Relaxed point defects in CuGaTe2 (I-42d)

Each is one defect in a periodic cell, named by the atoms that it adds and removes. Nearby atoms may have rearranged, and its site needn't be the most stable one. Unless it was free, the lattice is the bulk crystal's, which may come from another functional.

Cu in place of one Ga atom (Cu13Ga11Te24, charge -1, atomic moments summing to 0.8 μB), relaxed in r2SCAN+rVV10:
48
Lattice="2.9995 -8.9985 -5.9794 2.9995 8.9985 -5.9794 8.9985 -2.9995 5.9794" pbc="T T T"
Cu 5.992 -0.005 -11.941
Cu 6.046 -3.001 -8.957
Cu 5.95 2.988 -8.967
Ga 8.961 -0.067 -8.936
Te 4.502 -4.418 -7.469
Te 7.432 -1.52 -7.437
Te 4.567 1.522 -7.435
Ga 6.007 -6.012 -5.977
Cu 3.004 -2.981 -5.956
Cu 8.954 -2.988 -6.009
Cu 5.995 -0.006 -5.961
Ga 11.973 0.004 -5.973
Cu 3.036 2.978 -6.011
Cu 8.992 2.97 -5.952
Ga 6.008 5.975 -5.967
Te 4.43 -7.498 -4.473
Te 7.547 -4.484 -4.477
Te 13.566 -4.498 -4.455
Te 4.466 -1.461 -4.542
Te 10.399 -1.503 -4.495
Te 7.532 1.451 -4.542
Te 4.447 4.469 -4.477
Cu 8.994 -5.991 -2.991
Ga 5.91 -2.971 -3.013
Ga 12.027 -2.927 -2.951
Cu 3.011 -0.045 -3.002
Cu 8.99 0.036 -3.006
Ga 6.079 2.952 -3.021
Ga 12.006 2.997 -2.972
Te 10.495 -10.565 -1.492
Te 7.488 -7.435 -1.514
Te 4.492 -4.599 -1.491
Te 10.506 -4.56 -1.509
Te 1.504 -1.431 -1.475
Te 7.502 -1.444 -1.523
Te 4.503 1.432 -1.519
Te 10.5 1.426 -1.487
Te 7.495 4.578 -1.486
Ga 9.001 -3 -0.003
Cu 6.009 -0.005 -0.025
Ga 9.007 3.017 0.014
Te 10.558 -7.492 1.482
Te 7.432 -4.508 1.495
Te 4.579 -1.497 1.483
Te 10.587 -1.502 1.489
Te 7.426 1.497 1.489
Cu 6 -3.003 2.986
Ga 9.015 0.001 2.994

Ga in place of one Te atom (Cu12Ga13Te23, charge +1), loosely relaxed in r2SCAN+rVV10:
48
Lattice="2.9995 -8.9985 -5.9794 2.9995 8.9985 -5.9794 8.9985 -2.9995 5.9794" pbc="T T T"
Cu 6.062 -2.952 -8.998
Ga 8.742 0.021 -9.031
Cu 5.891 2.996 -8.979
Te 4.552 -4.367 -7.534
Te 4.538 1.508 -7.466
Te 7.528 -1.643 -7.399
Cu 3.034 -2.984 -6.024
Ga 11.945 0.03 -5.972
Cu 3.047 3.003 -5.988
Ga 5.779 -6.096 -5.913
Cu 9.049 -3.077 -5.938
Ga 6.041 -0.051 -5.933
Ga 4.26 -7.48 -4.508
Te 7.539 -4.569 -4.525
Te 13.571 -4.486 -4.467
Te 4.426 -1.507 -4.463
Te 10.42 -1.511 -4.473
Te 7.592 1.515 -4.485
Te 4.461 4.501 -4.495
Cu 8.983 -6.01 -3
Ga 6.047 -3.019 -3.026
Ga 11.979 -3.008 -2.974
Cu 3.044 0.043 -2.99
Cu 9 0.008 -2.989
Ga 6.007 2.987 -2.969
Te 7.456 -7.48 -1.578
Te 4.52 -4.613 -1.567
Te 10.542 -10.46 -1.496
Te 10.474 -4.579 -1.506
Te 7.495 -1.419 -1.5
Te 10.541 1.425 -1.512
Te 4.489 1.466 -1.457
Te 7.549 4.573 -1.508
Te 1.573 -1.361 -1.434
Cu 6.031 -6.018 -0.043
Ga 3.065 -3.018 0.024
Ga 9.011 -2.976 -0.006
Cu 5.979 -0.022 -0.009
Ga 9.021 2.977 -0.014
Cu 11.886 5.98 -0.04
Te 10.594 -7.469 1.444
Te 7.443 -4.493 1.475
Te 4.557 -1.455 1.539
Te 10.601 -1.487 1.479
Te 7.427 1.503 1.467
Ga 9.034 -5.942 3.041
Cu 6.056 -2.971 3.006
Ga 9.064 0.081 2.959

Ga in place of one Te atom (Cu12Ga13Te23, charge -1), loosely relaxed in r2SCAN+rVV10:
48
Lattice="2.9995 -8.9985 -5.9794 2.9995 8.9985 -5.9794 8.9985 -2.9995 5.9794" pbc="T T T"
Cu 6.051 -2.963 -8.979
Cu 5.893 2.985 -8.936
Te 4.568 -4.402 -7.495
Te 7.575 -1.583 -7.468
Te 4.527 1.487 -7.453
Cu 3.063 -2.986 -6.008
Cu 9.052 -3.025 -5.973
Cu 14.875 -2.954 -5.996
Ga 6.067 -0.085 -5.964
Cu 3.037 2.992 -5.985
Ga 5.789 -6.15 -5.771
Ga 4.147 -7.579 -4.57
Te 7.588 -4.526 -4.527
Te 13.557 -4.523 -4.507
Te 10.462 -1.498 -4.491
Te 7.586 1.502 -4.492
Te 4.46 4.509 -4.509
Te 4.448 -1.504 -4.444
Ga 5.763 -8.714 -3.066
Cu 8.998 -5.99 -2.982
Ga 6.067 -3.042 -3.026
Ga 12.004 -3.024 -3.007
Cu 3.039 0.026 -2.957
Cu 9.015 0.001 -2.994
Ga 5.988 2.973 -2.984
Te 10.474 -10.548 -1.593
Te 4.538 -4.627 -1.55
Te 7.535 -7.455 -1.486
Te 10.513 -4.569 -1.491
Te 7.501 -1.43 -1.498
Te 10.531 1.432 -1.506
Te 7.526 4.554 -1.525
Te 1.508 -1.354 -1.429
Te 4.484 1.489 -1.443
Ga 9.031 -9.001 -0.023
Cu 6.051 -6.009 -0.006
Ga 3.051 -2.997 -0.012
Ga 9.025 -2.98 -0.007
Cu 5.975 -0.029 -0.015
Ga 8.98 2.972 -0.001
Te 10.627 -7.493 1.463
Te 7.45 -4.483 1.488
Te 10.595 -1.488 1.502
Te 4.48 -1.425 1.508
Te 7.409 1.482 1.486
Cu 5.948 -2.981 2.913
Ga 9.049 -5.958 3.017
Ga 9.044 0.068 2.999

Ga in place of one Te atom (Cu12Ga13Te23, charge -3), relaxed in r2SCAN+rVV10:
48
Lattice="2.9995 -8.9985 -5.9794 2.9995 8.9985 -5.9794 8.9985 -2.9995 5.9794" pbc="T T T"
Cu 6.041 -2.98 -8.96
Cu 5.971 3.001 -8.986
Te 4.557 -4.429 -7.473
Te 7.579 -1.55 -7.508
Te 4.512 1.559 -7.44
Cu 3.053 -3.005 -5.987
Cu 9.015 -3.004 -5.975
Ga 6.055 -0.066 -6.015
Cu 3.022 3.016 -5.954
Ga 5.698 -6.254 -5.694
Ga 3.993 -7.494 -4.468
Te 7.559 -4.531 -4.54
Te 13.59 -4.508 -4.515
Te 4.456 -1.492 -4.464
Te 10.48 -1.503 -4.497
Te 7.608 1.492 -4.52
Te 4.488 4.522 -4.499
Ga 5.736 -8.734 -3.313
Cu 8.97 -5.977 -2.967
Ga 6.044 -3.064 -3.021
Ga 12.042 -3.007 -2.993
Cu 3.054 0.034 -2.957
Cu 9.035 0.003 -2.997
Ga 6.015 2.955 -2.988
Te 7.483 -7.501 -1.55
Te 10.521 -10.587 -1.514
Te 4.501 -4.632 -1.54
Te 10.523 -4.569 -1.493
Te 1.52 -1.388 -1.467
Te 7.509 -1.439 -1.513
Te 4.5 1.503 -1.453
Te 10.523 1.455 -1.494
Te 7.529 4.549 -1.5
Ga 9.034 -8.961 -0.049
Cu 6.066 -6.019 -0.044
Ga 3.117 -2.968 -0.019
Ga 9.02 -2.984 -0.007
Cu 0.023 0.002 0.002
Cu 5.972 -0.03 -0.026
Ga 8.98 2.969 0.048
Te 10.572 -7.468 1.505
Te 7.421 -4.473 1.467
Te 4.555 -1.462 1.544
Te 10.57 -1.48 1.518
Te 7.384 1.471 1.51
Ga 9.041 -5.944 2.974
Cu 6.002 -2.984 2.981
Ga 9.011 0.053 3.035

Ga in place of one Te atom (Cu12Ga13Te23, charge -2, atomic moments summing to 0.6 μB), relaxed in r2SCAN+rVV10:
48
Lattice="2.9995 -8.9985 -5.9794 2.9995 8.9985 -5.9794 8.9985 -2.9995 5.9794" pbc="T T T"
Cu 6.046 -2.971 -8.964
Cu 5.939 2.982 -8.98
Te 4.561 -4.418 -7.484
Te 7.579 -1.565 -7.487
Te 4.514 1.535 -7.445
Cu 3.059 -2.994 -5.998
Cu 9.026 -3.02 -5.97
Cu 14.941 -2.985 -5.996
Ga 6.058 -0.071 -6
Cu 3.025 3.007 -5.96
Ga 5.755 -6.211 -5.744
Ga 4.065 -7.522 -4.512
Te 7.57 -4.533 -4.528
Te 13.574 -4.517 -4.509
Te 4.456 -1.495 -4.459
Te 10.47 -1.503 -4.494
Te 7.597 1.498 -4.512
Te 4.474 4.514 -4.496
Ga 5.76 -8.724 -3.192
Cu 8.987 -5.981 -2.97
Ga 6.056 -3.049 -3.025
Ga 12.027 -3.013 -2.998
Cu 3.048 0.025 -2.957
Cu 9.025 0.004 -3.001
Ga 6.006 2.961 -2.987
Te 4.522 -4.627 -1.552
Te 10.489 -10.564 -1.547
Te 7.515 -7.48 -1.513
Te 10.52 -4.565 -1.489
Te 7.508 -1.433 -1.509
Te 10.527 1.443 -1.502
Te 4.5 1.487 -1.453
Te 7.525 4.552 -1.51
Te 1.52 -1.382 -1.446
Ga 9.033 -8.977 -0.024
Cu 6.059 -6.01 -0.028
Ga 3.08 -3 -0.015
Ga 9.021 -2.981 -0.005
Cu 5.983 -0.029 -0.017
Ga 8.98 2.971 0.018
Te 10.595 -7.468 1.489
Te 7.431 -4.474 1.482
Te 4.515 -1.451 1.511
Te 10.578 -1.484 1.517
Te 7.4 1.481 1.501
Cu 5.964 -2.976 2.948
Ga 9.039 -5.95 2.994
Ga 9.022 0.058 3.024

Ga in place of one Cu atom (Cu11Ga13Te24, charge +2), loosely relaxed in r2SCAN+rVV10:
48
Lattice="2.9995 -8.9985 -5.9794 2.9995 8.9985 -5.9794 8.9985 -2.9995 5.9794" pbc="T T T"
Ga 6.003 0.002 -11.947
Cu 6.026 -2.995 -8.959
Cu 5.956 3.016 -8.972
Ga 9.024 -0.073 -8.912
Te 4.489 -4.408 -7.479
Te 4.512 1.579 -7.461
Te 7.482 -1.583 -7.439
Ga 6.059 -5.953 -6.059
Cu 3 -2.98 -5.981
Cu 8.99 -3.023 -5.964
Ga 5.994 0.007 -5.956
Cu 3.008 3.003 -5.981
Ga 11.938 0.028 -5.915
Ga 6.042 5.943 -5.914
Te 7.563 -4.51 -4.467
Te 4.418 -1.497 -4.479
Te 10.388 -1.506 -4.476
Te 7.576 1.505 -4.494
Te 4.415 4.491 -4.475
Te 4.485 -7.441 -4.441
Te 13.507 -4.541 -4.446
Ga 11.92 2.973 -3.051
Cu 9.006 -6.002 -2.991
Ga 5.993 -2.99 -2.995
Cu 3.004 0.023 -2.994
Cu 8.971 0.002 -2.988
Ga 6.008 2.987 -3.009
Cu 8.994 5.964 -2.994
Ga 11.961 -2.927 -2.944
Te 10.46 -10.52 -1.537
Te 7.5 -7.425 -1.506
Te 4.49 -4.571 -1.512
Te 10.5 -4.572 -1.509
Te 1.537 -1.483 -1.538
Te 7.482 -1.425 -1.5
Te 4.518 1.418 -1.505
Te 10.501 1.401 -1.511
Te 7.479 4.57 -1.503
Ga 8.961 2.956 -0.087
Cu 5.991 -6.001 -0.016
Ga 8.993 -2.992 -0.034
Cu 6.01 0.005 0.006
Te 10.566 -7.48 1.479
Te 7.412 -4.484 1.459
Te 4.593 -1.496 1.502
Te 10.584 -1.516 1.464
Te 7.433 1.505 1.496
Ga 9.072 0.025 2.925

One Cu vacancy (Cu23Ga24Te48, charge -1), relaxed in r2SCAN+rVV10:
95
Lattice="-8.9985 -8.9985 -5.9794 8.9985 -8.9985 -5.9794 5.999 -5.999 11.9589" pbc="T T T"
Te 1.384 -16.584 -10.548
Cu 0.039 -15.046 -9.02
Te -1.5 -16.438 -7.494
Te 1.497 -13.582 -7.497
Cu 3 -15.002 -5.99
Ga -6.016 -11.967 -6.026
Ga 0.003 -12.014 -5.99
Cu -3.012 -9.005 -5.982
Cu 3.005 -8.998 -5.977
Ga 6.032 -11.978 -5.944
Te 7.615 -10.418 -4.577
Te 4.424 -19.492 -4.493
Te 1.567 -16.495 -4.489
Te -1.575 -13.502 -4.486
Te 4.428 -13.501 -4.494
Te -4.44 -10.503 -4.482
Te 1.568 -10.507 -4.491
Te -1.571 -7.502 -4.496
Te 4.442 -7.501 -4.484
Cu 3 -17.99 -2.99
Ga -0.003 -14.999 -2.989
Ga 5.998 -14.986 -2.986
Cu -3.003 -11.996 -2.989
Cu 2.997 -12.01 -2.99
Cu 8.959 -11.951 -3.04
Ga -6.023 -8.957 -3.022
Ga -0.002 -9 -2.995
Ga 6.029 -9.047 -3.027
Cu -2.994 -5.994 -2.999
Cu 3.008 -6.007 -2.99
Te 1.504 -19.428 -1.495
Te 4.497 -16.56 -1.488
Te -4.495 -13.436 -1.492
Te 1.49 -13.428 -1.488
Te 7.508 -13.411 -1.506
Te -1.5 -10.567 -1.494
Te 4.501 -10.572 -1.502
Te 10.501 -10.567 -1.513
Te -4.495 -7.43 -1.506
Te 1.495 -7.428 -1.495
Te -1.502 -4.561 -1.502
Te 4.505 -4.569 -1.494
Cu 0.009 -17.996 0.003
Cu 5.999 -18.006 -0.004
Ga 2.987 -15.001 0.012
Ga 9.004 -14.986 -0.001
Cu -0.013 -11.999 0.014
Cu 5.998 -11.998 0.002
Ga -3.004 -8.994 -0.001
Ga 3.005 -9.002 -0.011
Ga 9.003 -9.001 -0.017
Cu -0.005 -5.991 0.002
Cu 6.004 -6.013 -0.007
Te 4.568 -19.512 1.485
Te 1.411 -16.488 1.518
Te 7.431 -16.497 1.486
Te -1.442 -13.495 1.509
Te 4.564 -13.497 1.498
Te 10.585 -13.504 1.506
Te 1.435 -10.497 1.494
Te 7.435 -10.498 1.492
Te -1.431 -7.498 1.499
Te 4.57 -7.504 1.493
Te 1.434 -4.486 1.487
Ga 3.006 -18.007 2.977
Ga 9.008 -17.989 2.994
Cu -0.057 -15.03 3.045
Cu 6.001 -15.002 2.987
Cu 12.043 -14.962 3.039
Ga -3.048 -12.015 3.013
Ga 2.988 -12.007 3.004
Ga 9.008 -11.997 2.987
Cu 0.006 -9 2.994
Cu 5.998 -9.005 2.994
Ga 2.996 -5.99 2.977
Te 4.499 -16.433 4.483
Te 10.509 -16.43 4.489
Te 1.48 -13.563 4.493
Te 7.501 -13.566 4.482
Te -1.498 -10.439 4.476
Te 4.496 -10.431 4.489
Te 1.507 -7.561 4.484
Te 7.497 -7.57 4.49
Te -1.588 -16.385 4.571
Te 13.587 -13.611 4.564
Ga 12.02 -12.035 5.937
Ga -0.037 -12.014 6.027
Ga 6.007 -11.995 5.982
Cu 3.003 -8.99 5.988
Ga 5.995 -6.005 5.998
Cu 2.995 -3.001 5.971
Te 1.566 -10.493 7.469
Te 7.574 -10.499 7.477
Te 4.432 -7.505 7.493
Ga 6.044 -8.977 9.002
